Relaxed structures from a DFT study of these cases:
- a 2-atom W cluster on Si(110), with one H on each top Si atom
- a single W adatom on Si(110), with one H on each top Si atom
- a 3-atom W cluster on Si(110), with one H on each top Si atom

They can include metastable forms and reference structures, such as a clean host or a free molecule. Learned potentials proposed many of the starting structures, and made any amorphous part.

A slab (H24Si60W), relaxed in r2SCAN+rVV10 with the first 24 atoms held:
85
Lattice="11.531 0 0 0 10.8715 0 0 0 28.6" pbc="T T F"
H 0 0.874 2
H 3.844 0.874 2
H 7.687 0.874 2
H 1.922 3.203 2
H 5.766 3.203 2
H 9.609 3.203 2
H 0 6.31 2
H 3.844 6.31 2
H 7.687 6.31 2
H 1.922 8.639 2
H 5.766 8.639 2
H 9.609 8.639 2
Si 0 0 3.214
Si 3.844 0 3.214
Si 7.687 0 3.214
Si 1.922 4.077 3.214
Si 5.766 4.077 3.214
Si 9.609 4.077 3.214
Si 0 5.436 3.214
Si 3.844 5.436 3.214
Si 7.687 5.436 3.214
Si 1.922 9.513 3.214
Si 5.766 9.513 3.214
Si 9.609 9.513 3.214
Si 0.005 1.357 5.129
Si 3.844 1.35 5.137
Si 7.683 1.357 5.129
Si 1.927 2.718 5.134
Si 5.76 2.718 5.134
Si 9.61 2.703 5.091
Si 0.007 6.797 5.13
Si 3.844 6.798 5.137
Si 7.681 6.795 5.131
Si 9.609 8.145 5.119
Si 1.921 8.163 5.14
Si 5.765 8.162 5.141
Si 9.612 4.102 6.953
Si 9.609 9.493 7.037
Si 7.707 0 7.051
Si 11.512 0 7.051
Si 1.929 4.073 7.058
Si 5.759 4.075 7.057
Si 0.015 5.441 7.051
Si 3.844 5.449 7.067
Si 7.674 5.438 7.053
Si 1.911 9.514 7.076
Si 5.776 9.514 7.076
Si 3.843 10.863 7.065
Si 9.61 2.807 8.87
Si 9.611 8.119 8.939
Si 3.842 1.362 8.975
Si 7.694 1.368 8.967
Si 11.525 1.358 8.976
Si 1.918 2.723 8.989
Si 5.765 2.725 8.986
Si 3.845 6.811 8.999
Si 7.698 6.754 9.007
Si 11.524 6.753 9.007
Si 1.899 8.15 9.002
Si 5.792 8.151 9.003
Si 9.604 9.517 10.795
Si 3.841 0.021 10.907
Si 7.649 0.005 10.912
Si 9.61 3.928 10.9
Si 1.924 4.074 10.907
Si 5.767 4.075 10.905
Si 7.737 5.339 10.901
Si 11.483 5.338 10.9
Si 3.845 5.422 10.897
Si 1.936 9.521 10.937
Si 5.752 9.527 10.931
Si 0.034 10.863 10.921
W 9.611 1.386 11.24
H 9.59 8.711 12.049
H 3.846 0.897 12.116
H 1.954 3.176 12.101
H 5.737 3.179 12.1
H 7.751 6.221 12.11
H 11.465 6.221 12.108
H 3.846 6.296 12.11
H 1.916 8.662 12.157
H 5.781 8.674 12.156
H 8.629 2.111 12.415
H 10.583 2.122 12.416
H 9.614 0.551 12.71

A slab (H24Si60W), relaxed in PBEsol with the first 24 atoms held:
85
Lattice="11.531 0 0 0 10.8715 0 0 0 28.6" pbc="T T F"
H 0 0.874 2
H 3.844 0.874 2
H 7.687 0.874 2
H 1.922 3.203 2
H 5.766 3.203 2
H 9.609 3.203 2
H 0 6.31 2
H 3.844 6.31 2
H 7.687 6.31 2
H 1.922 8.639 2
H 5.766 8.639 2
H 9.609 8.639 2
Si 0 0 3.214
Si 3.844 0 3.214
Si 7.687 0 3.214
Si 1.922 4.077 3.214
Si 5.766 4.077 3.214
Si 9.609 4.077 3.214
Si 0 5.436 3.214
Si 3.844 5.436 3.214
Si 7.687 5.436 3.214
Si 1.922 9.513 3.214
Si 5.766 9.513 3.214
Si 9.609 9.513 3.214
Si 3.844 1.348 5.135
Si 0.006 1.356 5.126
Si 7.681 1.356 5.126
Si 1.929 2.717 5.131
Si 5.759 2.717 5.131
Si 9.609 2.698 5.085
Si 0.008 6.797 5.127
Si 3.844 6.8 5.134
Si 7.68 6.797 5.127
Si 9.609 8.144 5.116
Si 1.922 8.163 5.138
Si 5.765 8.164 5.138
Si 9.609 4.11 6.934
Si 7.709 -0.001 7.046
Si 11.51 0 7.046
Si 0.018 5.44 7.047
Si 7.67 5.441 7.047
Si 9.609 9.491 7.033
Si 1.93 4.074 7.051
Si 5.757 4.074 7.051
Si 3.844 5.45 7.06
Si 1.908 9.514 7.071
Si 5.779 9.514 7.071
Si 3.844 10.859 7.059
Si 9.609 2.823 8.852
Si 9.609 8.115 8.932
Si 3.844 1.365 8.962
Si 7.698 1.37 8.959
Si 11.52 1.37 8.96
Si 1.919 2.725 8.978
Si 5.769 2.725 8.978
Si 7.7 6.747 9.003
Si 11.519 6.747 9.003
Si 3.844 6.811 8.991
Si 1.894 8.146 8.993
Si 5.794 8.146 8.993
Si 9.61 9.521 10.78
Si 3.844 0.026 10.891
Si 9.61 3.905 10.907
Si 1.922 4.075 10.893
Si 5.766 4.075 10.893
Si 7.744 5.325 10.889
Si 11.475 5.325 10.889
Si 3.844 5.419 10.883
Si 1.943 9.523 10.917
Si 5.745 9.523 10.917
Si 0.046 10.867 10.897
Si 7.643 10.866 10.895
W 9.609 1.363 11.159
H 3.844 0.902 12.115
H 1.956 3.168 12.096
H 5.731 3.168 12.096
H 7.754 6.216 12.106
H 11.465 6.216 12.106
H 3.844 6.3 12.107
H 9.609 8.719 12.051
H 1.912 8.669 12.156
H 5.776 8.67 12.157
H 8.628 2.1 12.34
H 10.587 2.099 12.344
H 9.608 0.533 12.643

A slab (H24Si60W), relaxed in rev-vdW-DF2 with the first 24 atoms held:
85
Lattice="11.531 0 0 0 10.8715 0 0 0 28.6" pbc="T T F"
H 0 0.874 2
H 3.844 0.874 2
H 7.687 0.874 2
H 1.922 3.203 2
H 5.766 3.203 2
H 9.609 3.203 2
H 0 6.31 2
H 3.844 6.31 2
H 7.687 6.31 2
H 1.922 8.639 2
H 5.766 8.639 2
H 9.609 8.639 2
Si 0 0 3.214
Si 3.844 0 3.214
Si 7.687 0 3.214
Si 1.922 4.077 3.214
Si 5.766 4.077 3.214
Si 9.609 4.077 3.214
Si 0 5.436 3.214
Si 3.844 5.436 3.214
Si 7.687 5.436 3.214
Si 1.922 9.513 3.214
Si 5.766 9.513 3.214
Si 9.609 9.513 3.214
Si 3.844 1.347 5.148
Si 0.005 1.354 5.141
Si 7.682 1.354 5.141
Si 1.928 2.72 5.145
Si 5.76 2.72 5.145
Si 9.609 2.705 5.103
Si 0.007 6.794 5.141
Si 3.844 6.795 5.149
Si 7.68 6.794 5.141
Si 9.609 8.147 5.129
Si 1.922 8.166 5.152
Si 5.765 8.166 5.152
Si 9.609 4.101 6.974
Si 7.707 0.003 7.074
Si 11.511 0.003 7.076
Si 1.928 4.069 7.08
Si 5.759 4.07 7.08
Si 0.015 5.441 7.073
Si 3.844 5.448 7.087
Si 7.672 5.441 7.074
Si 1.911 9.514 7.097
Si 5.776 9.514 7.097
Si 9.609 9.492 7.057
Si 3.844 10.867 7.087
Si 9.608 2.815 8.905
Si 3.844 1.359 9.01
Si 7.697 1.361 9.008
Si 11.52 1.361 9.012
Si 1.918 2.726 9.023
Si 5.769 2.727 9.023
Si 3.844 6.804 9.03
Si 7.696 6.751 9.038
Si 11.523 6.751 9.037
Si 9.61 8.121 8.966
Si 1.899 8.151 9.03
Si 5.789 8.151 9.031
Si 9.609 9.51 10.837
Si 7.737 5.346 10.947
Si 11.482 5.347 10.946
Si 3.844 5.424 10.944
Si 3.844 0.022 10.954
Si 9.61 3.929 10.957
Si 1.921 4.074 10.954
Si 5.767 4.074 10.954
Si 1.94 9.513 10.977
Si 5.748 9.513 10.978
Si 0.042 10.868 10.974
Si 7.646 10.868 10.969
W 9.608 1.388 11.306
H 1.95 3.161 12.15
H 5.737 3.16 12.149
H 9.608 8.685 12.091
H 3.843 0.911 12.165
H 7.752 6.247 12.155
H 11.466 6.246 12.154
H 3.844 6.319 12.155
H 1.912 8.641 12.201
H 5.777 8.642 12.202
H 8.616 2.107 12.495
H 10.593 2.104 12.504
H 9.606 0.52 12.774

A slab (H24Si60W2), relaxed in r2SCAN+rVV10 with the first 24 atoms held:
86
Lattice="11.531 0 0 0 10.8715 0 0 0 28.6" pbc="T T F"
H 0 0.874 2
H 3.844 0.874 2
H 7.687 0.874 2
H 1.922 3.203 2
H 5.766 3.203 2
H 9.609 3.203 2
H 0 6.31 2
H 3.844 6.31 2
H 7.687 6.31 2
H 1.922 8.639 2
H 5.766 8.639 2
H 9.609 8.639 2
Si 0 0 3.214
Si 3.844 0 3.214
Si 7.687 0 3.214
Si 1.922 4.077 3.214
Si 5.766 4.077 3.214
Si 9.609 4.077 3.214
Si 0 5.436 3.214
Si 3.844 5.436 3.214
Si 7.687 5.436 3.214
Si 1.922 9.513 3.214
Si 5.766 9.513 3.214
Si 9.609 9.513 3.214
Si 0.01 1.362 5.132
Si 3.85 1.352 5.137
Si 7.682 1.356 5.126
Si 1.93 2.717 5.129
Si 5.764 2.726 5.14
Si 9.607 2.703 5.106
Si 0.008 6.803 5.122
Si 3.841 6.786 5.139
Si 7.673 6.806 5.123
Si 9.608 8.146 5.122
Si 1.929 8.158 5.134
Si 5.755 8.156 5.129
Si 9.59 4.17 6.933
Si 0.019 5.457 7.045
Si 0.013 10.824 7.022
Si 7.715 10.85 7.03
Si 1.901 4.059 7.055
Si 5.752 4.083 7.07
Si 3.818 5.436 7.072
Si 7.654 5.479 7.059
Si 1.95 9.495 7.072
Si 5.785 9.501 7.056
Si 9.621 9.477 7.052
Si 3.866 10.864 7.061
Si 9.582 2.841 8.809
Si 7.682 1.316 8.94
Si 11.384 1.299 8.912
Si 3.84 1.341 8.985
Si 1.928 2.711 8.967
Si 5.773 2.701 8.982
Si 0.022 6.763 8.993
Si 3.828 6.822 8.985
Si 7.741 6.804 9.011
Si 5.787 8.131 8.977
Si 1.896 8.194 9.03
Si 9.668 8.171 9.004
Si 9.76 9.622 10.837
W 9.526 1.299 10.907
Si 2.11 4.026 10.941
Si 9.572 3.96 10.946
Si 5.813 4.059 10.899
Si 0.071 5.342 10.858
Si 7.728 5.413 10.921
Si 3.932 5.458 10.9
Si 5.693 9.464 10.912
Si 7.607 10.761 10.887
Si 3.809 10.862 10.908
W 0.14 2.656 10.963
Si 1.853 9.554 10.976
H 8.411 2.484 11.569
Si 0.206 0.246 11.752
H 3.878 0.876 12.108
H 5.778 3.205 12.122
H 0.082 6.159 12.107
H 3.911 6.298 12.135
H 7.744 6.278 12.14
H 2.056 8.568 12.086
H 5.735 8.593 12.123
H 9.686 8.773 12.068
H 9.467 1.055 12.59
H 0.47 2.612 12.636
H 0.257 10.732 13.194

A slab (H24Si60W2), relaxed in PBEsol with the first 24 atoms held:
86
Lattice="11.531 0 0 0 10.8715 0 0 0 28.6" pbc="T T F"
H 0 0.874 2
H 3.844 0.874 2
H 7.687 0.874 2
H 1.922 3.203 2
H 5.766 3.203 2
H 9.609 3.203 2
H 0 6.31 2
H 3.844 6.31 2
H 7.687 6.31 2
H 1.922 8.639 2
H 5.766 8.639 2
H 9.609 8.639 2
Si 0 0 3.214
Si 3.844 0 3.214
Si 7.687 0 3.214
Si 1.922 4.077 3.214
Si 5.766 4.077 3.214
Si 9.609 4.077 3.214
Si 0 5.436 3.214
Si 3.844 5.436 3.214
Si 7.687 5.436 3.214
Si 1.922 9.513 3.214
Si 5.766 9.513 3.214
Si 9.609 9.513 3.214
Si 0.012 1.366 5.126
Si 3.851 1.352 5.135
Si 7.679 1.356 5.125
Si 1.933 2.718 5.126
Si 5.763 2.728 5.139
Si 9.606 2.7 5.101
Si 0.008 6.803 5.119
Si 3.842 6.784 5.137
Si 7.671 6.806 5.12
Si 9.606 8.143 5.118
Si 1.93 8.155 5.129
Si 5.754 8.157 5.126
Si 9.59 4.18 6.913
Si 0.023 5.458 7.04
Si 9.62 9.475 7.045
Si 0.015 10.814 7.001
Si 7.717 10.85 7.026
Si 1.901 4.056 7.052
Si 5.751 4.085 7.069
Si 3.815 5.434 7.067
Si 7.651 5.482 7.057
Si 1.955 9.492 7.065
Si 5.787 9.502 7.051
Si 3.868 10.863 7.057
Si 9.596 2.848 8.785
Si 7.685 1.317 8.934
Si 11.369 1.255 8.909
Si 3.835 1.341 8.979
Si 1.914 2.697 8.953
Si 5.771 2.696 8.975
Si 0.021 6.76 8.989
Si 3.822 6.827 8.973
Si 7.747 6.809 9.006
Si 5.788 8.128 8.966
Si 1.889 8.198 9.025
Si 9.673 8.179 9.001
Si 0.069 5.326 10.842
Si 9.797 9.65 10.817
W 9.522 1.301 10.872
W 0.137 2.676 10.915
Si 9.554 3.946 10.932
Si 2.123 4.012 10.935
Si 5.811 4.058 10.886
Si 7.724 5.412 10.908
Si 3.931 5.461 10.883
Si 5.688 9.461 10.897
Si 7.604 10.763 10.884
Si 3.799 10.858 10.897
Si 1.827 9.57 10.959
H 8.392 2.48 11.552
Si 0.216 0.302 11.742
H 3.875 0.879 12.107
H 5.776 3.204 12.124
H 0.075 6.138 12.107
H 3.905 6.301 12.132
H 7.749 6.273 12.144
H 2.02 8.577 12.082
H 5.734 8.583 12.119
H 9.726 8.802 12.065
H 9.474 1.037 12.562
H 0.44 2.662 12.603
H 0.271 10.776 13.194

A slab (H24Si60W2), relaxed in rev-vdW-DF2 with the first 24 atoms held:
86
Lattice="11.531 0 0 0 10.8715 0 0 0 28.6" pbc="T T F"
H 0 0.874 2
H 3.844 0.874 2
H 7.687 0.874 2
H 1.922 3.203 2
H 5.766 3.203 2
H 9.609 3.203 2
H 0 6.31 2
H 3.844 6.31 2
H 7.687 6.31 2
H 1.922 8.639 2
H 5.766 8.639 2
H 9.609 8.639 2
Si 0 0 3.214
Si 3.844 0 3.214
Si 7.687 0 3.214
Si 1.922 4.077 3.214
Si 5.766 4.077 3.214
Si 9.609 4.077 3.214
Si 0 5.436 3.214
Si 3.844 5.436 3.214
Si 7.687 5.436 3.214
Si 1.922 9.513 3.214
Si 5.766 9.513 3.214
Si 9.609 9.513 3.214
Si 0.01 1.362 5.139
Si 3.85 1.35 5.149
Si 7.681 1.353 5.139
Si 1.931 2.721 5.142
Si 9.607 2.705 5.116
Si 0.009 6.801 5.133
Si 7.673 6.802 5.135
Si 9.607 8.147 5.132
Si 1.929 8.161 5.146
Si 5.756 8.159 5.141
Si 5.764 2.73 5.153
Si 3.841 6.782 5.151
Si 9.594 4.168 6.951
Si 0.01 10.827 7.036
Si 1.9 4.053 7.083
Si 5.753 4.079 7.097
Si 3.816 5.435 7.094
Si 0.023 5.46 7.066
Si 7.655 5.478 7.083
Si 1.95 9.498 7.093
Si 5.786 9.504 7.076
Si 9.621 9.474 7.071
Si 3.866 10.87 7.085
Si 7.718 10.855 7.055
Si 9.589 2.85 8.847
Si 3.837 1.338 9.023
Si 7.685 1.311 8.983
Si 11.376 1.266 8.961
Si 1.919 2.709 9.008
Si 5.774 2.702 9.021
Si 0.024 6.764 9.022
Si 3.823 6.826 9.009
Si 7.742 6.804 9.041
Si 5.786 8.132 9.001
Si 9.669 8.177 9.035
Si 1.892 8.207 9.063
Si 5.815 4.062 10.947
Si 0.085 5.351 10.9
Si 3.94 5.478 10.94
Si 9.775 9.621 10.878
W 9.527 1.297 10.963
W 0.147 2.665 11.015
Si 2.133 4.02 11.012
Si 9.575 3.975 10.985
Si 7.726 5.427 10.971
Si 5.686 9.446 10.954
Si 1.845 9.553 11.031
Si 7.598 10.756 10.95
Si 3.808 10.859 10.957
H 8.381 2.472 11.62
Si 0.223 0.264 11.836
H 2.056 8.541 12.131
H 9.698 8.751 12.108
H 3.889 0.889 12.158
H 5.769 3.199 12.176
H 0.083 6.181 12.152
H 3.917 6.332 12.177
H 7.745 6.308 12.19
H 5.729 8.555 12.164
H 9.458 1.039 12.659
H 0.421 2.705 12.715
H 0.268 10.743 13.287

A slab (H24Si60W3), relaxed in r2SCAN+rVV10 with the first 24 atoms held:
87
Lattice="11.531 0 0 0 10.8715 0 0 0 28.6" pbc="T T F"
H 0 0.874 2
H 3.844 0.874 2
H 7.687 0.874 2
H 1.922 3.203 2
H 5.766 3.203 2
H 9.609 3.203 2
H 0 6.31 2
H 3.844 6.31 2
H 7.687 6.31 2
H 1.922 8.639 2
H 5.766 8.639 2
H 9.609 8.639 2
Si 0 0 3.214
Si 3.844 0 3.214
Si 7.687 0 3.214
Si 1.922 4.077 3.214
Si 5.766 4.077 3.214
Si 9.609 4.077 3.214
Si 0 5.436 3.214
Si 3.844 5.436 3.214
Si 7.687 5.436 3.214
Si 1.922 9.513 3.214
Si 5.766 9.513 3.214
Si 9.609 9.513 3.214
Si -0.001 1.355 5.132
Si 3.84 1.359 5.124
Si 7.693 1.363 5.124
Si 1.92 2.72 5.131
Si 5.767 2.71 5.102
Si 9.614 2.72 5.13
Si 0 6.785 5.138
Si 3.842 6.801 5.131
Si 7.692 6.798 5.138
Si 1.913 8.146 5.123
Si 5.766 8.157 5.129
Si 9.613 8.157 5.142
Si 7.684 0.01 7.044
Si 1.947 4.087 7.05
Si 5.777 4.083 6.989
Si 9.619 4.08 7.049
Si 5.764 9.526 7.043
Si 3.804 10.846 7.024
Si 0.007 5.441 7.077
Si 3.865 5.442 7.051
Si 7.702 5.44 7.061
Si 1.898 9.483 7.051
Si 9.592 9.51 7.077
Si 11.526 10.869 7.057
Si 7.667 1.396 8.941
Si 5.719 2.724 8.877
Si 5.795 8.144 8.943
Si 3.856 1.303 8.956
Si 0.016 1.389 8.961
Si 9.604 2.727 8.969
Si 1.948 2.753 9
Si 7.674 6.737 9.036
Si 3.874 6.803 8.979
Si 11.508 6.808 9.005
Si 1.929 8.133 8.983
Si 9.582 8.168 9.026
Si 1.948 4.27 10.814
Si 0.096 0.021 10.861
Si 7.701 0.052 10.866
Si 5.559 3.923 10.853
Si 9.548 4.06 10.9
Si 7.528 5.285 10.931
Si 11.462 5.432 10.905
Si 2.012 9.516 10.884
Si 5.863 9.482 10.863
Si 9.652 9.597 10.931
Si 3.978 10.829 10.901
Si 3.869 5.705 11.029
W 2.749 1.957 11.842
H 0.191 0.964 12.041
H 7.545 0.947 12.086
H 9.612 3.144 12.082
H 7.53 6.154 12.149
H 11.476 6.301 12.121
H 5.866 8.644 12.099
H 1.944 8.679 12.119
H 9.63 8.752 12.162
W 5.002 2.148 12.549
W 3.606 4.007 12.845
H 2.455 0.987 13.217
H 2.035 3.017 13.18
H 5.303 3.659 13.614
H 3.186 4.137 14.511

A slab (H24Si60W3, net moment 2 μB), relaxed in r2SCAN+rVV10 with the first 24 atoms held:
87
Lattice="11.531 0 0 0 10.8715 0 0 0 28.6" pbc="T T F"
H 0 0.874 2
H 3.844 0.874 2
H 7.687 0.874 2
H 1.922 3.203 2
H 5.766 3.203 2
H 9.609 3.203 2
H 0 6.31 2
H 3.844 6.31 2
H 7.687 6.31 2
H 1.922 8.639 2
H 5.766 8.639 2
H 9.609 8.639 2
Si 0 0 3.214
Si 3.844 0 3.214
Si 7.687 0 3.214
Si 1.922 4.077 3.214
Si 5.766 4.077 3.214
Si 9.609 4.077 3.214
Si 0 5.436 3.214
Si 3.844 5.436 3.214
Si 7.687 5.436 3.214
Si 1.922 9.513 3.214
Si 5.766 9.513 3.214
Si 9.609 9.513 3.214
Si 7.678 1.348 5.132
Si 3.846 1.363 5.107
Si 1.918 2.713 5.121
Si 5.765 2.724 5.134
Si 9.602 2.697 5.1
Si 0 6.803 5.118
Si 3.851 6.796 5.142
Si 7.686 6.806 5.13
Si 1.928 8.15 5.128
Si 5.77 8.161 5.143
Si 9.612 8.156 5.122
Si 0.001 1.343 5.167
Si 1.905 4.117 7.002
Si 9.57 4.115 6.955
Si 11.506 5.445 7.03
Si 9.622 9.488 7.049
Si 3.859 10.844 6.99
Si 5.759 4.098 7.05
Si 3.839 5.466 7.093
Si 7.65 5.482 7.074
Si 1.928 9.489 7.056
Si 5.783 9.502 7.088
Si 0.013 10.847 7.113
Si 7.716 10.86 7.055
Si 3.895 1.429 8.806
Si 1.959 2.764 8.894
Si 9.681 2.804 8.863
Si 7.761 1.352 8.966
Si 5.848 2.742 8.964
Si 11.492 6.748 8.977
Si 7.654 6.807 9.046
Si 1.869 8.125 8.977
Si 9.595 8.132 8.963
Si 0.021 1.309 9.064
Si 3.813 6.789 9.071
Si 5.729 8.212 9.084
Si 3.706 0.094 10.685
Si 9.476 9.536 10.818
Si 1.915 3.938 10.925
Si 5.756 4.048 10.917
Si 9.526 3.97 10.86
Si 11.511 5.269 10.86
Si 1.826 9.497 10.881
Si 7.644 0.198 11.014
W 9.846 1.355 11.007
Si 3.801 5.351 10.971
Si 7.671 5.403 10.956
Si 5.711 9.722 10.978
W 1.399 1.364 11.233
H 3.312 1.193 11.795
H 9.112 8.685 11.998
Si 11.382 10.45 11.951
H 5.776 3.125 12.094
H 11.496 6.139 12.086
H 2.288 8.684 12.051
H 3.834 6.207 12.198
H 7.672 6.254 12.183
H 5.644 8.909 12.228
W 11.438 2.908 12.326
H 1.474 0.641 12.799
H 10.063 1.621 12.773
H 11.334 9.831 13.298
H 0.063 2.428 13.972

A slab (H24Si60W3, net moment 2 μB), relaxed in PBEsol with the first 24 atoms held:
87
Lattice="11.531 0 0 0 10.8715 0 0 0 28.6" pbc="T T F"
H 0 0.874 2
H 3.844 0.874 2
H 7.687 0.874 2
H 1.922 3.203 2
H 5.766 3.203 2
H 9.609 3.203 2
H 0 6.31 2
H 3.844 6.31 2
H 7.687 6.31 2
H 1.922 8.639 2
H 5.766 8.639 2
H 9.609 8.639 2
Si 0 0 3.214
Si 3.844 0 3.214
Si 7.687 0 3.214
Si 1.922 4.077 3.214
Si 5.766 4.077 3.214
Si 9.609 4.077 3.214
Si 0 5.436 3.214
Si 3.844 5.436 3.214
Si 7.687 5.436 3.214
Si 1.922 9.513 3.214
Si 5.766 9.513 3.214
Si 9.609 9.513 3.214
Si 7.675 1.346 5.132
Si 3.846 1.364 5.104
Si 1.919 2.713 5.117
Si 5.765 2.725 5.133
Si 9.6 2.693 5.094
Si 0.001 6.805 5.115
Si 3.854 6.794 5.141
Si 7.685 6.807 5.125
Si 1.931 8.148 5.123
Si 5.77 8.163 5.142
Si 9.611 8.153 5.116
Si 0.001 1.344 5.16
Si 9.562 4.127 6.936
Si 1.904 4.121 6.993
Si 5.757 4.097 7.048
Si 11.503 5.444 7.023
Si 1.931 9.486 7.049
Si 9.623 9.484 7.039
Si 3.861 10.842 6.982
Si 3.838 5.469 7.094
Si 7.64 5.49 7.073
Si 5.785 9.504 7.085
Si 0.014 10.839 7.093
Si 7.72 10.86 7.055
Si 3.899 1.441 8.788
Si 9.691 2.812 8.837
Si 1.956 2.76 8.876
Si 0.017 1.292 9.04
Si 7.781 1.351 8.965
Si 5.863 2.74 8.959
Si 11.488 6.742 8.972
Si 7.646 6.818 9.04
Si 1.863 8.124 8.969
Si 9.592 8.131 8.953
Si 3.812 6.796 9.069
Si 5.722 8.227 9.086
Si 3.678 0.104 10.658
Si 9.509 3.964 10.849
Si 11.509 5.251 10.844
Si 9.471 9.562 10.785
Si 1.925 3.927 10.91
Si 5.756 4.051 10.905
Si 7.667 5.411 10.942
Si 1.796 9.511 10.861
Si 7.639 0.219 11.027
W 9.852 1.366 10.963
Si 3.799 5.351 10.958
Si 5.699 9.753 10.97
W 1.386 1.373 11.195
H 3.239 1.217 11.795
Si 11.371 10.461 11.935
H 2.281 8.706 12.045
H 9.114 8.718 11.989
H 5.784 3.126 12.096
H 11.49 6.112 12.093
H 3.827 6.204 12.201
H 7.677 6.264 12.184
H 5.631 8.938 12.233
W 11.432 2.932 12.274
H 10.104 1.615 12.742
H 1.451 0.65 12.772
H 11.317 9.848 13.298
H 0.05 2.417 13.914

A slab (H24Si60W3, net moment 2 μB), relaxed in rev-vdW-DF2 with the first 24 atoms held:
87
Lattice="11.531 0 0 0 10.8715 0 0 0 28.6" pbc="T T F"
H 0 0.874 2
H 3.844 0.874 2
H 7.687 0.874 2
H 1.922 3.203 2
H 5.766 3.203 2
H 9.609 3.203 2
H 0 6.31 2
H 3.844 6.31 2
H 7.687 6.31 2
H 1.922 8.639 2
H 5.766 8.639 2
H 9.609 8.639 2
Si 0 0 3.214
Si 3.844 0 3.214
Si 7.687 0 3.214
Si 1.922 4.077 3.214
Si 5.766 4.077 3.214
Si 9.609 4.077 3.214
Si 0 5.436 3.214
Si 3.844 5.436 3.214
Si 7.687 5.436 3.214
Si 1.922 9.513 3.214
Si 5.766 9.513 3.214
Si 9.609 9.513 3.214
Si 7.676 1.345 5.145
Si 3.845 1.361 5.117
Si 1.918 2.717 5.133
Si 5.764 2.727 5.146
Si 9.602 2.698 5.11
Si 0 6.801 5.128
Si 7.686 6.803 5.141
Si 1.928 8.153 5.139
Si 9.611 8.159 5.132
Si 0.002 1.341 5.178
Si 3.851 6.792 5.154
Si 5.77 8.164 5.156
Si 1.904 4.112 7.029
Si 9.569 4.114 6.974
Si 11.505 5.446 7.048
Si 3.859 10.85 7.011
Si 5.757 4.093 7.074
Si 3.838 5.467 7.117
Si 7.646 5.483 7.097
Si 1.93 9.49 7.077
Si 5.784 9.504 7.109
Si 9.622 9.489 7.067
Si 0.014 10.851 7.137
Si 7.717 10.866 7.081
Si 3.888 1.429 8.841
Si 1.947 2.768 8.942
Si 9.681 2.811 8.9
Si 7.763 1.351 9.007
Si 5.846 2.746 9.002
Si 11.49 6.748 9.001
Si 1.869 8.128 9.006
Si 9.59 8.134 8.987
Si 0.018 1.291 9.112
Si 3.815 6.791 9.101
Si 7.649 6.806 9.075
Si 5.728 8.22 9.115
Si 3.697 0.09 10.728
Si 9.521 3.977 10.91
Si 11.508 5.286 10.902
Si 1.824 9.476 10.937
Si 9.464 9.531 10.852
Si 1.918 3.951 10.981
Si 5.753 4.05 10.966
Si 3.802 5.369 11.02
Si 7.666 5.416 11.003
Si 5.711 9.723 11.026
Si 7.637 0.217 11.083
W 9.858 1.363 11.058
W 1.388 1.376 11.314
H 3.307 1.205 11.849
H 9.075 8.664 12.026
Si 11.376 10.404 11.999
H 5.773 3.114 12.146
H 11.485 6.176 12.126
H 2.314 8.64 12.094
H 3.836 6.241 12.247
H 7.667 6.286 12.231
H 5.647 8.892 12.277
W 11.44 2.933 12.392
H 10.075 1.624 12.843
H 1.52 0.649 12.886
H 11.323 9.801 13.364
H 0.077 2.431 14.042
